Relaxed crystal structures

Cs2ThCl6 (Fm-3m), relaxed in r2SCAN+rVV10:
{"group": "Fm-3m", "cell": {"a": 10.619}, "sites": [["Cs", "8c", 0.25, 0.25, 0.25], ["Th", "4a", 0, 0, 0], ["Cl", "24e", 0.2522, 0, 0]]}

Rb2ThCl6 (Fm-3m), relaxed in r2SCAN+rVV10:
{"group": "Fm-3m", "cell": {"a": 10.432}, "sites": [["Rb", "8c", 0.25, 0.25, 0.25], ["Th", "4a", 0, 0, 0], ["Cl", "24e", 0.256, 0, 0]]}

Ra2CaCl6 (Fm-3m), relaxed in r2SCAN+rVV10:
{"group": "Fm-3m", "cell": {"a": 10.025}, "sites": [["Ra", "8c", 0.25, 0.25, 0.25], ["Ca", "4a", 0, 0, 0], ["Cl", "24e", 0.2598, 0, 0]]}

Cs2HfBr6 (Fm-3m), relaxed in r2SCAN+rVV10:
{"group": "Fm-3m", "cell": {"a": 10.765}, "sites": [["Cs", "8c", 0.25, 0.25, 0.25], ["Hf", "4a", 0, 0, 0], ["Br", "24e", 0.2427, 0, 0]]}

Cs2ThCl6 (Cmcm), relaxed in r2SCAN+rVV10:
{"group": "Cmcm", "cell": {"a": 8.547, "b": 14.704, "c": 8.84}, "sites": [["Cs", "8f", 0, 0.349, 0.9945], ["Th", "4c", 0, 0.0582, 0.25], ["Cl", "8f", 0, 0.8933, 0.0542], ["Cl", "8g", 0.1968, 0.2112, 0.25], ["Cl", "8g", 0.2996, 0.9933, 0.25]]}
